Relaxed structures from a DFT study of a proton bound to N at the 180° domain wall on (11-20) in wurtzite AlN

They can include metastable forms and reference structures, such as a clean host or a free molecule. Learned potentials proposed many of the starting structures, and made any amorphous part.

The defect with the wall at one place (Al120HN120, charge +1), relaxed in r2SCAN+rVV10:
241
Lattice="9.9454 0 0 0 10.7515 0 -0.0003 2.6871 23.3518" pbc="T T T"
N 2.795 2.966 0.818
Al 4.71 2.978 0.82
N 7.768 2.966 0.816
Al 9.683 2.978 0.822
N 0.308 4.741 0.817
Al 2.223 4.729 0.821
N 5.282 4.741 0.816
Al 7.197 4.73 0.819
N 2.795 8.342 0.817
N 7.768 8.342 0.815
Al 4.71 8.354 0.82
Al 9.683 8.353 0.82
N 0.308 10.117 0.817
Al 2.223 10.105 0.82
N 5.282 10.117 0.815
Al 7.197 10.105 0.819
N 2.806 0.273 2.348
Al 4.697 0.272 2.338
N 7.779 0.274 2.347
Al 9.669 0.272 2.341
Al 2.21 2.058 2.341
N 5.293 2.057 2.346
Al 7.183 2.058 2.339
N 2.806 5.648 2.349
Al 4.696 5.648 2.339
N 7.779 5.649 2.347
Al 9.669 5.647 2.341
N 0.32 7.433 2.348
Al 2.21 7.434 2.34
N 5.293 7.432 2.346
Al 7.183 7.434 2.339
N 0.32 2.057 2.351
N 2.801 2.955 3.901
Al 4.698 2.957 3.891
N 7.775 2.957 3.897
Al 9.673 2.957 3.898
N 0.315 4.748 3.9
Al 2.212 4.747 3.895
N 5.288 4.748 3.896
Al 7.186 4.748 3.892
N 2.802 8.331 3.898
Al 4.7 8.332 3.892
N 7.775 8.332 3.896
Al 9.672 8.332 3.895
N 0.315 10.125 3.9
Al 2.213 10.122 3.893
N 5.289 10.123 3.894
Al 7.186 10.123 3.892
Al 2.211 2.058 5.446
N 5.287 2.059 5.446
Al 7.187 2.061 5.438
Al 4.699 5.644 5.44
N 7.774 5.644 5.448
Al 9.672 5.643 5.445
Al 2.213 7.434 5.443
N 5.288 7.434 5.447
Al 7.186 7.436 5.441
N 2.802 11.019 5.448
Al 4.699 11.018 5.437
N 7.775 11.021 5.449
Al 9.672 11.018 5.446
N 0.314 2.059 5.458
N 2.801 5.642 5.452
N 0.316 7.434 5.451
N 2.792 2.951 7.013
Al 4.691 2.957 6.979
N 7.775 2.958 6.999
Al 9.673 2.956 7.001
N 0.313 4.746 7.005
Al 2.208 4.745 6.992
N 5.284 4.745 7.001
Al 7.183 4.75 6.988
N 2.801 8.328 7.004
Al 4.699 8.331 6.988
N 7.776 8.331 6.999
Al 9.672 8.329 6.995
N 0.313 10.124 7.009
Al 2.209 10.119 6.987
N 5.29 10.122 6.994
Al 7.188 10.12 6.987
N 5.29 2.054 8.538
Al 7.178 2.051 8.521
N 7.781 5.65 8.544
Al 4.688 5.652 8.54
Al 2.205 7.423 8.547
N 5.296 7.427 8.542
Al 7.188 7.438 8.545
N 2.804 11.028 8.54
Al 4.69 11.019 8.529
N 0.298 2.062 8.585
Al 2.195 2.055 8.56
N 2.796 5.634 8.557
Al 9.671 5.639 8.554
N 0.317 7.425 8.555
N 7.776 11.022 8.552
Al 9.671 11.017 8.56
Al 4.698 3.013 10.014
N 2.814 2.951 10.106
N 7.709 2.96 10.1
Al 9.612 2.963 10.104
N 0.286 4.715 10.098
Al 2.209 4.72 10.082
N 5.278 4.758 10.081
Al 7.191 4.762 10.063
N 2.797 8.321 10.077
Al 4.705 8.326 10.062
N 7.771 8.347 10.082
Al 9.69 8.349 10.076
N 0.344 10.111 10.088
Al 2.263 10.087 10.05
N 5.257 10.098 10.061
Al 7.182 10.101 10.064
Al 7.06 2.115 11.61
N 0.005 2.043 11.741
Al 2.96 2.043 11.725
N 5 2.077 11.685
Al 0.405 5.667 11.721
N 2.319 5.65 11.713
Al 5.386 5.678 11.721
N 7.301 5.656 11.712
Al 2.894 7.416 11.72
N 4.812 7.437 11.719
Al 7.87 7.425 11.719
N 9.784 7.429 11.716
Al 5.309 10.93 11.716
Al 0.508 10.986 11.718
N 2.424 11.021 11.702
N 7.247 11.035 11.701
H 9.028 1.829 12.126
N 7.242 2.977 13.245
Al 7.889 4.749 13.239
Al 0.419 8.332 13.247
N 2.31 8.332 13.248
N 7.294 8.352 13.243
Al 7.884 10.145 13.225
N 9.786 10.136 13.23
Al 0.512 3.001 13.297
N 2.396 2.961 13.251
Al 5.345 3.019 13.35
N 9.785 4.742 13.253
Al 2.915 4.779 13.251
N 4.795 4.781 13.258
Al 5.404 8.323 13.258
Al 2.915 10.104 13.273
N 4.794 10.106 13.278
Al 2.913 2.051 14.836
N 4.8 2.052 14.828
Al 7.883 2.069 14.787
N 9.789 2.075 14.782
N 2.314 5.648 14.803
N 7.299 5.65 14.791
Al 0.418 5.659 14.814
Al 5.403 5.664 14.821
Al 2.906 7.44 14.811
N 4.805 7.443 14.807
Al 7.882 7.447 14.803
N 9.777 7.447 14.798
Al 0.42 11.025 14.805
N 2.316 11.021 14.801
Al 5.407 11.017 14.819
N 7.302 11.029 14.787
N 7.298 2.96 16.34
N 7.292 8.339 16.348
N 9.778 10.132 16.346
Al 0.417 2.964 16.364
N 2.314 2.961 16.356
Al 5.401 2.961 16.379
N 4.808 4.75 16.351
Al 2.907 4.753 16.36
Al 7.881 4.756 16.355
N 9.778 4.754 16.352
Al 0.42 8.339 16.358
N 2.318 8.337 16.353
Al 5.395 8.338 16.364
Al 2.908 10.125 16.364
N 4.806 10.129 16.356
Al 7.881 10.13 16.353
Al 2.905 2.064 17.917
N 4.804 2.063 17.91
Al 7.88 2.064 17.907
N 9.777 2.063 17.901
Al 0.42 5.65 17.912
N 2.318 5.648 17.904
Al 5.393 5.649 17.913
N 7.29 5.648 17.9
Al 2.906 7.439 17.912
N 4.804 7.439 17.904
Al 7.879 7.441 17.908
N 9.777 7.441 17.901
Al 0.42 11.023 17.909
N 2.318 11.024 17.904
Al 5.394 11.023 17.915
N 7.291 11.025 17.899
Al 0.419 2.961 19.459
N 2.316 2.959 19.458
Al 5.394 2.961 19.464
N 7.291 2.959 19.452
Al 2.906 4.751 19.46
N 4.804 4.751 19.456
Al 7.879 4.751 19.457
N 9.777 4.752 19.455
Al 0.42 8.336 19.459
N 2.317 8.335 19.456
Al 5.393 8.335 19.46
N 7.29 8.335 19.454
Al 2.906 10.126 19.46
N 4.804 10.127 19.457
Al 7.879 10.126 19.456
N 9.776 10.128 19.453
Al 0.423 5.649 21.014
Al 5.396 5.65 21.014
N 2.313 5.651 21.006
N 7.286 5.65 21.004
Al 2.909 7.436 21.014
N 4.799 7.434 21.005
Al 7.882 7.436 21.012
N 9.772 7.435 21.004
Al 0.422 11.025 21.013
N 2.313 11.026 21.006
Al 5.396 11.025 21.015
N 7.286 11.026 21.003
Al 2.909 12.811 21.015
N 4.799 12.81 21.007
Al 7.882 12.811 21.012
N 9.772 12.81 21.004
Al 0.408 2.978 22.534
N 2.324 2.966 22.538
Al 5.382 2.979 22.534
N 7.297 2.966 22.536
Al 2.895 4.729 22.534
N 4.81 4.741 22.537
Al 7.869 4.73 22.532
N 9.784 4.742 22.537
N 2.324 8.342 22.538
N 7.297 8.342 22.536
Al 0.409 8.354 22.533
Al 5.382 8.354 22.533
Al 2.895 10.105 22.533
N 4.81 10.117 22.537
Al 7.868 10.105 22.532
N 9.783 10.117 22.536

The defect with the wall at one place (Al120HN120, charge +1), relaxed in r2SCAN+rVV10:
241
Lattice="9.9454 0 0 0 10.7515 0 -0.0003 2.6871 23.3518" pbc="T T T"
N 2.802 2.967 0.82
Al 4.717 2.979 0.822
N 7.775 2.967 0.817
Al 9.69 2.979 0.822
N 0.316 4.742 0.819
Al 2.23 4.731 0.824
N 5.289 4.742 0.819
Al 7.204 4.73 0.822
N 2.802 8.343 0.82
N 7.775 8.343 0.819
Al 4.717 8.355 0.823
Al 9.69 8.355 0.822
N 0.315 10.118 0.819
Al 2.23 10.106 0.824
N 5.289 10.118 0.819
Al 7.204 10.106 0.822
Al 4.703 0.274 2.341
N 7.786 0.276 2.35
Al 9.676 0.274 2.343
Al 2.217 2.061 2.344
N 5.3 2.059 2.349
Al 7.19 2.061 2.34
Al 4.703 5.65 2.342
Al 9.676 5.65 2.342
Al 2.217 7.437 2.344
Al 7.19 7.437 2.342
N 2.813 0.276 2.352
N 0.327 2.06 2.351
N 2.813 5.651 2.352
N 7.786 5.651 2.35
N 0.327 7.436 2.351
N 5.299 7.435 2.35
N 2.808 2.96 3.904
Al 4.705 2.962 3.891
N 7.782 2.96 3.898
Al 9.68 2.962 3.896
N 0.322 4.753 3.901
Al 2.22 4.752 3.899
N 5.295 4.752 3.899
Al 7.193 4.752 3.896
N 2.808 8.336 3.902
Al 4.706 8.336 3.896
N 7.782 8.335 3.9
Al 9.679 8.337 3.897
N 0.322 10.129 3.902
Al 2.22 10.127 3.899
N 5.295 10.127 3.898
Al 7.193 10.126 3.895
Al 2.219 2.064 5.449
N 5.295 2.064 5.445
Al 7.194 2.065 5.439
Al 4.706 5.649 5.442
Al 9.678 5.651 5.444
Al 2.22 7.442 5.448
Al 7.192 7.44 5.444
Al 4.705 11.024 5.44
Al 9.679 11.024 5.446
N 0.322 2.064 5.454
N 2.808 5.649 5.456
N 7.78 5.649 5.452
N 0.322 7.442 5.454
N 5.295 7.44 5.451
N 2.808 11.025 5.457
N 7.781 11.025 5.451
N 2.801 2.96 7.016
Al 4.697 2.962 6.976
N 7.784 2.962 7
Al 9.682 2.964 6.992
N 0.321 4.755 7.004
Al 2.217 4.756 7.001
N 5.291 4.75 7.004
Al 7.191 4.754 6.995
N 2.807 8.34 7.008
Al 4.704 8.338 6.992
N 7.781 8.337 7.003
Al 9.678 8.339 6.997
N 0.321 10.133 7.01
Al 2.217 10.131 7.003
N 5.292 10.129 6.999
Al 7.191 10.126 6.991
N 5.299 2.053 8.527
Al 7.186 2.051 8.52
Al 4.696 5.665 8.535
Al 9.681 5.659 8.541
N 5.294 7.444 8.549
Al 7.193 7.44 8.544
Al 4.691 11.017 8.536
N 0.309 2.076 8.573
Al 2.215 2.069 8.568
N 7.784 5.649 8.553
N 2.799 5.65 8.565
N 0.321 7.447 8.557
Al 2.217 7.448 8.553
N 2.796 11.029 8.569
N 7.783 11.021 8.555
Al 9.678 11.025 8.55
Al 4.754 3.019 10.006
N 2.856 2.977 10.111
N 7.702 2.962 10.105
Al 9.586 3.001 10.059
N 0.313 4.742 10.103
Al 2.209 4.75 10.117
N 5.303 4.782 10.098
Al 7.183 4.78 10.104
Al 4.695 8.323 10.098
N 7.789 8.333 10.107
Al 9.68 8.332 10.109
N 2.805 8.352 10.113
N 0.313 10.136 10.125
Al 2.214 10.145 10.13
N 5.305 10.106 10.077
Al 7.184 10.105 10.083
H 1.071 1.834 11.227
N 0.149 2.043 11.614
Al 7.139 2.043 11.631
N 2.798 5.657 11.644
Al 4.713 5.679 11.635
N 7.78 5.65 11.643
Al 9.694 5.667 11.635
N 0.315 7.43 11.639
Al 2.228 7.426 11.637
N 5.287 7.437 11.637
Al 7.205 7.416 11.636
Al 4.79 10.93 11.64
Al 9.591 10.986 11.638
Al 3.038 2.115 11.746
N 5.099 2.077 11.67
N 2.852 11.035 11.655
N 7.675 11.021 11.653
N 7.284 2.951 13.25
Al 0.487 2.963 13.251
N 2.389 2.96 13.256
Al 5.401 3.013 13.342
Al 7.89 4.72 13.274
N 9.813 4.715 13.258
Al 2.908 4.762 13.293
N 4.821 4.758 13.275
Al 0.409 8.349 13.28
N 2.328 8.347 13.274
Al 5.394 8.327 13.293
N 7.302 8.321 13.279
Al 2.917 10.1 13.292
N 4.842 10.098 13.295
Al 7.836 10.087 13.306
N 9.755 10.111 13.268
Al 2.921 2.051 14.835
N 4.809 2.054 14.818
Al 7.904 2.055 14.796
N 9.801 2.062 14.771
Al 0.428 5.639 14.802
N 2.318 5.65 14.812
N 7.303 5.634 14.799
Al 5.411 5.652 14.816
Al 2.911 7.438 14.811
N 4.803 7.427 14.814
Al 7.894 7.423 14.809
N 9.782 7.426 14.801
Al 0.428 11.017 14.796
N 2.323 11.022 14.804
Al 5.409 11.019 14.827
N 7.295 11.028 14.816
N 7.307 2.951 16.343
N 9.786 10.124 16.347
Al 0.426 2.956 16.355
N 2.324 2.958 16.357
Al 5.408 2.956 16.377
Al 2.916 4.75 16.368
N 4.815 4.745 16.355
Al 7.891 4.744 16.363
N 9.786 4.746 16.35
Al 0.426 8.329 16.361
N 2.323 8.331 16.357
Al 5.4 8.331 16.368
N 7.298 8.328 16.352
Al 2.911 10.12 16.368
N 4.809 10.122 16.362
Al 7.89 10.119 16.369
Al 0.427 5.643 17.911
N 2.325 5.644 17.908
Al 5.4 5.643 17.915
N 7.298 5.642 17.904
Al 2.913 7.436 17.915
N 4.811 7.434 17.909
Al 7.886 7.434 17.913
N 9.783 7.434 17.905
Al 0.427 11.018 17.91
N 2.324 11.021 17.907
Al 5.399 11.017 17.919
N 7.297 11.019 17.908
Al 2.913 12.812 17.918
N 4.811 12.81 17.91
Al 7.888 12.809 17.91
N 9.785 12.81 17.898
Al 0.426 2.956 19.458
N 2.324 2.956 19.459
Al 5.401 2.957 19.465
N 7.298 2.955 19.454
Al 2.913 4.748 19.463
N 4.811 4.747 19.46
Al 7.887 4.747 19.46
N 9.784 4.748 19.456
Al 0.426 8.332 19.46
N 2.324 8.332 19.459
Al 5.4 8.332 19.464
N 7.297 8.331 19.458
Al 2.913 10.123 19.464
N 4.81 10.123 19.462
Al 7.886 10.122 19.463
N 9.784 10.124 19.456
Al 0.43 5.647 21.015
N 2.32 5.649 21.009
Al 5.403 5.647 21.017
N 7.293 5.648 21.006
Al 2.916 7.434 21.017
N 4.806 7.432 21.009
Al 7.889 7.433 21.016
N 9.779 7.432 21.007
Al 0.43 11.023 21.015
N 2.32 11.024 21.009
Al 5.403 11.023 21.018
N 7.293 11.024 21.008
Al 2.916 12.809 21.017
N 4.806 12.808 21.009
Al 7.889 12.809 21.014
N 9.779 12.808 21.005
Al 0.416 2.977 22.534
N 2.331 2.966 22.54
Al 5.389 2.978 22.536
N 7.304 2.965 22.538
Al 2.901 4.729 22.537
N 4.817 4.741 22.54
Al 7.876 4.729 22.535
N 9.79 4.74 22.539
N 2.331 8.341 22.54
N 7.304 8.341 22.539
Al 0.416 8.353 22.535
Al 5.389 8.353 22.536
Al 2.902 10.105 22.537
N 4.817 10.116 22.541
Al 7.875 10.104 22.536
N 9.79 10.117 22.539

The defect with the wall at one place (Al120HN120, charge +1), relaxed in r2SCAN+rVV10:
241
Lattice="9.9454 0 0 0 10.7515 0 -0.0003 2.6871 23.3518" pbc="T T T"
N 2.803 2.966 0.818
Al 4.718 2.979 0.821
N 7.776 2.966 0.817
Al 9.691 2.978 0.821
N 0.316 4.742 0.819
Al 2.232 4.73 0.822
N 5.289 4.742 0.819
Al 7.204 4.73 0.822
N 2.803 8.342 0.818
N 7.776 8.342 0.818
Al 4.718 8.355 0.822
Al 9.691 8.354 0.822
N 0.316 10.118 0.819
Al 2.231 10.106 0.822
N 5.289 10.118 0.819
Al 7.205 10.106 0.822
Al 4.703 0.275 2.342
Al 9.676 0.275 2.341
Al 2.217 2.061 2.342
Al 7.19 2.061 2.341
Al 4.703 5.651 2.341
Al 9.676 5.651 2.341
Al 2.217 7.437 2.342
Al 7.19 7.437 2.342
N 2.813 0.276 2.351
N 7.786 0.276 2.35
N 0.327 2.06 2.352
N 5.299 2.06 2.351
N 2.813 5.652 2.35
N 7.786 5.651 2.35
N 0.327 7.436 2.351
N 5.299 7.436 2.351
N 2.808 2.961 3.9
Al 4.705 2.962 3.895
N 7.781 2.961 3.9
Al 9.678 2.963 3.895
N 0.322 4.754 3.901
Al 2.22 4.753 3.896
N 5.294 4.754 3.9
Al 7.191 4.753 3.896
N 2.808 8.337 3.9
Al 4.705 8.338 3.897
N 7.78 8.337 3.9
Al 9.678 8.338 3.896
N 0.321 10.13 3.902
Al 2.219 10.128 3.897
N 5.294 10.13 3.901
Al 7.191 10.128 3.896
Al 2.219 2.066 5.443
Al 7.19 2.066 5.443
Al 4.705 5.651 5.444
Al 9.677 5.652 5.442
Al 2.219 7.444 5.445
Al 7.19 7.443 5.445
Al 4.704 11.026 5.445
Al 9.676 11.027 5.444
N 0.321 2.066 5.455
N 5.292 2.067 5.453
N 2.807 5.652 5.452
N 7.78 5.651 5.452
N 0.321 7.444 5.454
N 5.293 7.442 5.453
N 2.806 11.027 5.454
N 7.779 11.027 5.453
N 2.801 2.966 7.005
Al 4.7 2.965 6.993
N 7.78 2.962 7.007
Al 9.676 2.966 6.988
N 0.317 4.757 7.006
Al 2.216 4.759 6.995
N 5.291 4.754 7.004
Al 7.188 4.757 6.996
N 2.805 8.342 7.004
Al 4.703 8.339 6.997
N 7.778 8.341 7.004
Al 9.675 8.345 6.993
N 0.317 10.138 7.01
Al 2.216 10.132 6.998
N 5.288 10.132 7.006
Al 7.185 10.13 6.995
Al 2.227 2.073 8.546
Al 7.172 2.063 8.538
Al 4.7 5.655 8.546
Al 9.674 5.677 8.535
Al 2.22 7.447 8.549
Al 7.187 7.447 8.549
Al 9.662 11.024 8.547
N 0.314 2.075 8.58
N 5.282 2.065 8.554
N 2.802 5.653 8.555
N 7.778 5.654 8.555
N 5.29 7.444 8.556
N 0.322 7.458 8.554
N 2.796 11.029 8.563
Al 4.696 11.023 8.55
N 7.771 11.028 8.56
Al 9.596 3.072 10.016
N 2.809 2.965 10.114
Al 4.713 2.97 10.095
N 7.746 2.971 10.105
N 0.32 4.785 10.101
Al 2.224 4.764 10.102
N 5.283 4.761 10.106
Al 7.168 4.777 10.101
N 2.803 8.335 10.111
Al 4.702 8.332 10.104
N 7.781 8.339 10.11
Al 9.677 8.335 10.102
N 0.315 10.15 10.129
Al 2.227 10.121 10.108
N 5.284 10.127 10.108
Al 7.174 10.12 10.095
H 0.66 1.525 10.705
N 0.362 2.01 11.57
Al 2.368 2.078 11.695
N 5.278 2.06 11.662
Al 7.166 2.058 11.658
N 2.814 5.651 11.659
Al 4.705 5.652 11.665
N 7.786 5.653 11.655
Al 9.672 5.666 11.661
N 0.327 7.443 11.659
Al 2.219 7.438 11.666
N 5.298 7.436 11.659
Al 7.188 7.44 11.665
Al 9.601 10.904 11.717
N 2.816 11.026 11.667
Al 4.712 11.009 11.668
N 7.754 11.019 11.668
N 2.809 2.976 13.22
Al 4.732 2.983 13.209
N 7.808 2.956 13.162
Al 9.699 2.987 13.199
N 0.33 4.727 13.166
Al 2.246 4.743 13.191
N 5.299 4.739 13.188
Al 7.212 4.73 13.182
N 2.801 8.335 13.195
Al 4.715 8.344 13.193
N 7.779 8.336 13.194
Al 9.694 8.331 13.205
N 0.322 10.099 13.215
Al 2.244 10.098 13.2
N 5.279 10.112 13.2
Al 7.181 10.087 13.205
N 4.83 2.05 14.826
Al 7.883 2.03 14.824
N 9.81 2.044 14.795
N 2.334 5.648 14.823
N 7.316 5.641 14.817
Al 0.422 5.653 14.833
Al 5.4 5.661 14.834
Al 2.908 7.412 14.837
N 4.823 7.422 14.823
Al 7.877 7.408 14.836
N 9.794 7.413 14.827
Al 0.431 11.028 14.85
N 2.341 11.024 14.827
Al 5.391 11.035 14.843
N 7.309 11.023 14.822
Al 2.918 2.034 14.852
N 7.306 2.952 16.343
N 9.786 4.734 16.349
Al 0.439 2.953 16.353
N 2.327 2.956 16.358
Al 5.414 2.956 16.36
Al 2.923 4.742 16.357
N 4.814 4.74 16.352
Al 7.896 4.74 16.355
Al 0.434 8.325 16.359
N 2.324 8.331 16.356
Al 5.406 8.329 16.358
N 7.297 8.33 16.354
Al 2.923 10.114 16.363
N 4.812 10.115 16.359
Al 7.892 10.115 16.358
N 9.783 10.114 16.358
Al 0.431 5.639 17.911
N 2.329 5.639 17.902
Al 5.404 5.641 17.912
N 7.302 5.638 17.9
Al 2.917 7.431 17.914
N 4.814 7.432 17.905
Al 7.889 7.43 17.913
N 9.787 7.43 17.904
Al 0.432 11.014 17.917
N 2.329 11.016 17.906
Al 5.404 11.016 17.916
N 7.301 11.015 17.903
Al 2.919 12.807 17.917
N 4.817 12.809 17.904
Al 7.891 12.806 17.91
N 9.788 12.806 17.896
Al 0.43 2.953 19.456
N 2.327 2.953 19.457
Al 5.403 2.954 19.46
N 7.301 2.952 19.453
Al 2.916 4.745 19.459
N 4.814 4.745 19.457
Al 7.889 4.744 19.458
N 9.787 4.744 19.455
Al 0.429 8.328 19.46
N 2.327 8.329 19.457
Al 5.402 8.329 19.46
N 7.3 8.328 19.456
Al 2.916 10.12 19.462
N 4.814 10.121 19.459
Al 7.888 10.12 19.46
N 9.786 10.12 19.459
Al 0.432 5.644 21.013
N 2.322 5.646 21.006
Al 5.405 5.645 21.014
N 7.295 5.646 21.005
Al 2.918 7.431 21.015
N 4.809 7.43 21.007
Al 7.891 7.431 21.015
N 9.781 7.429 21.007
Al 0.432 11.02 21.015
N 2.322 11.022 21.007
Al 5.405 11.021 21.016
N 7.295 11.022 21.006
Al 2.918 12.807 21.016
N 4.809 12.806 21.007
Al 7.891 12.807 21.013
N 9.782 12.806 21.005
Al 0.417 2.976 22.533
N 2.333 2.964 22.539
Al 5.39 2.977 22.534
N 7.306 2.964 22.537
Al 2.904 4.727 22.534
N 4.819 4.74 22.539
Al 7.877 4.727 22.534
N 9.792 4.739 22.538
N 2.333 8.339 22.538
N 7.305 8.339 22.538
Al 0.417 8.351 22.534
Al 5.39 8.352 22.534
Al 2.904 10.103 22.535
N 4.819 10.115 22.54
Al 7.877 10.103 22.535
N 9.792 10.115 22.54

The defect with the wall at one place (Al120HN120, charge +1), relaxed in r2SCAN+rVV10:
241
Lattice="9.9454 0 0 0 10.7515 0 -0.0003 2.6871 23.3518" pbc="T T T"
N 2.803 2.966 0.818
Al 4.718 2.979 0.821
N 7.776 2.966 0.817
Al 9.691 2.979 0.821
N 0.317 4.742 0.819
Al 2.232 4.73 0.822
N 5.29 4.742 0.819
Al 7.205 4.73 0.822
N 2.803 8.342 0.818
N 7.776 8.342 0.818
Al 4.719 8.355 0.822
Al 9.691 8.354 0.822
N 0.317 10.118 0.819
Al 2.232 10.106 0.822
N 5.29 10.119 0.819
Al 7.205 10.106 0.822
Al 4.704 0.275 2.342
Al 9.676 0.275 2.341
Al 2.217 2.061 2.342
Al 7.19 2.061 2.341
N 2.813 5.652 2.35
Al 4.704 5.651 2.341
Al 9.676 5.651 2.341
Al 2.217 7.437 2.342
Al 7.19 7.437 2.342
N 2.813 0.276 2.35
N 7.786 0.276 2.35
N 0.327 2.06 2.352
N 5.3 2.06 2.351
N 7.786 5.651 2.35
N 0.327 7.436 2.351
N 5.3 7.436 2.351
N 2.808 2.961 3.9
Al 4.705 2.962 3.895
N 7.781 2.961 3.9
Al 9.678 2.963 3.895
N 0.322 4.754 3.901
Al 2.22 4.753 3.896
N 5.294 4.753 3.9
Al 7.191 4.753 3.896
N 2.808 8.337 3.9
Al 4.705 8.338 3.897
N 7.78 8.337 3.9
Al 9.678 8.338 3.896
N 0.321 10.13 3.902
Al 2.219 10.128 3.897
N 5.294 10.13 3.901
Al 7.191 10.128 3.897
Al 2.219 2.066 5.443
Al 7.19 2.066 5.444
Al 4.704 5.651 5.444
Al 9.676 5.652 5.443
Al 2.219 7.444 5.446
Al 7.19 7.443 5.445
Al 4.703 11.026 5.445
Al 9.675 11.026 5.444
N 0.321 2.066 5.455
N 5.292 2.066 5.453
N 2.806 5.652 5.452
N 7.779 5.651 5.453
N 0.32 7.444 5.454
N 5.293 7.442 5.453
N 2.805 11.027 5.454
N 7.778 11.027 5.454
N 2.801 2.965 7.004
Al 4.7 2.965 6.992
N 7.78 2.962 7.007
Al 9.676 2.966 6.989
N 0.317 4.756 7.006
Al 2.216 4.759 6.995
N 5.29 4.754 7.004
Al 7.187 4.756 6.996
N 2.805 8.342 7.005
Al 4.702 8.339 6.997
N 7.777 8.341 7.004
Al 9.674 8.345 6.993
N 0.317 10.138 7.01
Al 2.216 10.132 6.998
N 5.288 10.132 7.006
Al 7.184 10.13 6.995
Al 2.226 2.073 8.546
Al 7.172 2.062 8.538
Al 4.699 5.655 8.545
Al 9.673 5.676 8.535
Al 2.219 7.446 8.548
Al 7.186 7.447 8.548
Al 4.696 11.023 8.55
Al 9.662 11.024 8.547
N 0.313 2.076 8.58
N 5.282 2.065 8.553
N 2.801 5.652 8.555
N 7.777 5.654 8.555
N 5.289 7.444 8.556
N 0.321 7.457 8.554
N 2.795 11.029 8.563
N 7.771 11.028 8.56
Al 9.599 3.07 10.021
N 2.809 2.966 10.112
Al 4.712 2.97 10.095
N 7.748 2.971 10.106
N 0.319 4.784 10.101
Al 2.223 4.764 10.104
N 5.282 4.76 10.106
Al 7.168 4.777 10.103
N 2.802 8.336 10.111
Al 4.701 8.331 10.106
N 7.78 8.339 10.109
Al 9.676 8.333 10.104
N 0.314 10.147 10.127
Al 2.227 10.122 10.11
N 5.283 10.126 10.106
Al 7.173 10.121 10.097
H 0.655 1.523 10.706
N 0.363 2.012 11.572
Al 2.372 2.08 11.691
N 5.272 2.064 11.661
Al 7.167 2.058 11.652
N 2.806 5.647 11.662
N 7.779 5.649 11.657
Al 4.704 5.651 11.661
Al 9.672 5.664 11.656
N 0.32 7.447 11.663
Al 2.22 7.44 11.662
N 5.292 7.441 11.661
Al 7.188 7.442 11.66
Al 9.603 10.898 11.712
N 2.811 11.021 11.669
Al 4.714 11.007 11.663
N 7.75 11.014 11.67
N 7.807 2.946 13.188
N 2.828 2.974 13.235
Al 4.723 2.968 13.235
Al 9.674 2.971 13.24
N 0.332 4.727 13.188
N 5.309 4.746 13.209
Al 7.196 4.749 13.211
Al 2.228 4.758 13.22
N 2.812 8.333 13.213
Al 4.702 8.327 13.223
N 7.786 8.333 13.214
Al 9.675 8.312 13.236
N 0.329 10.101 13.233
Al 2.225 10.115 13.229
N 5.292 10.116 13.217
Al 7.171 10.108 13.24
N 0.33 2.042 14.714
N 5.301 2.048 14.741
Al 7.212 2.032 14.742
N 2.807 5.649 14.744
N 7.785 5.642 14.736
Al 4.724 5.662 14.746
Al 9.697 5.653 14.742
N 0.324 7.412 14.747
Al 2.239 7.413 14.748
N 5.293 7.423 14.744
Al 7.206 7.407 14.745
N 2.806 11.025 14.746
Al 4.721 11.036 14.749
N 7.782 11.022 14.745
Al 2.248 2.035 14.755
Al 9.693 11.028 14.758
Al 0.423 2.971 16.382
N 2.334 2.958 16.374
Al 5.402 2.973 16.387
N 7.318 2.959 16.367
Al 2.91 4.723 16.387
N 4.825 4.734 16.372
Al 7.883 4.724 16.384
N 9.799 4.731 16.368
Al 0.423 8.344 16.389
N 2.337 8.337 16.375
Al 5.395 8.348 16.387
N 7.311 8.333 16.373
Al 2.91 10.098 16.391
N 4.825 10.113 16.375
Al 7.879 10.096 16.391
N 9.797 10.109 16.379
Al 0.436 5.641 17.906
N 2.326 5.643 17.904
Al 5.408 5.643 17.907
N 7.299 5.643 17.902
Al 2.921 7.429 17.909
N 4.812 7.428 17.906
Al 7.894 7.429 17.908
N 9.784 7.426 17.907
Al 0.436 11.016 17.912
N 2.326 11.02 17.907
Al 5.408 11.019 17.91
N 7.298 11.02 17.907
Al 2.922 12.805 17.91
N 4.813 12.805 17.904
Al 7.895 12.805 17.906
N 9.786 12.802 17.899
Al 0.432 2.954 19.458
N 2.329 2.952 19.455
Al 5.405 2.955 19.461
N 7.302 2.952 19.453
Al 2.918 4.744 19.461
N 4.816 4.746 19.455
Al 7.891 4.744 19.46
N 9.788 4.745 19.453
Al 0.431 8.329 19.462
N 2.329 8.328 19.456
Al 5.404 8.33 19.461
N 7.301 8.328 19.455
Al 2.918 10.119 19.463
N 4.815 10.122 19.457
Al 7.89 10.119 19.463
N 9.787 10.121 19.458
Al 0.432 5.644 21.012
N 2.323 5.646 21.005
Al 5.405 5.645 21.013
N 7.296 5.646 21.005
Al 2.919 7.432 21.014
N 4.809 7.43 21.007
Al 7.891 7.432 21.014
N 9.782 7.43 21.007
Al 0.433 11.02 21.015
N 2.323 11.022 21.007
Al 5.405 11.021 21.014
N 7.296 11.022 21.006
Al 2.919 12.808 21.014
N 4.81 12.806 21.006
Al 7.892 12.808 21.013
N 9.782 12.806 21.004
Al 0.418 2.976 22.533
N 2.333 2.964 22.538
Al 5.391 2.977 22.534
N 7.306 2.964 22.537
Al 2.904 4.727 22.534
N 4.82 4.74 22.539
Al 7.877 4.727 22.534
N 9.792 4.739 22.538
N 2.333 8.339 22.538
N 7.306 8.339 22.538
Al 0.418 8.352 22.534
Al 5.391 8.352 22.534
Al 2.905 10.103 22.535
N 4.82 10.116 22.54
Al 7.877 10.103 22.535
N 9.793 10.115 22.54
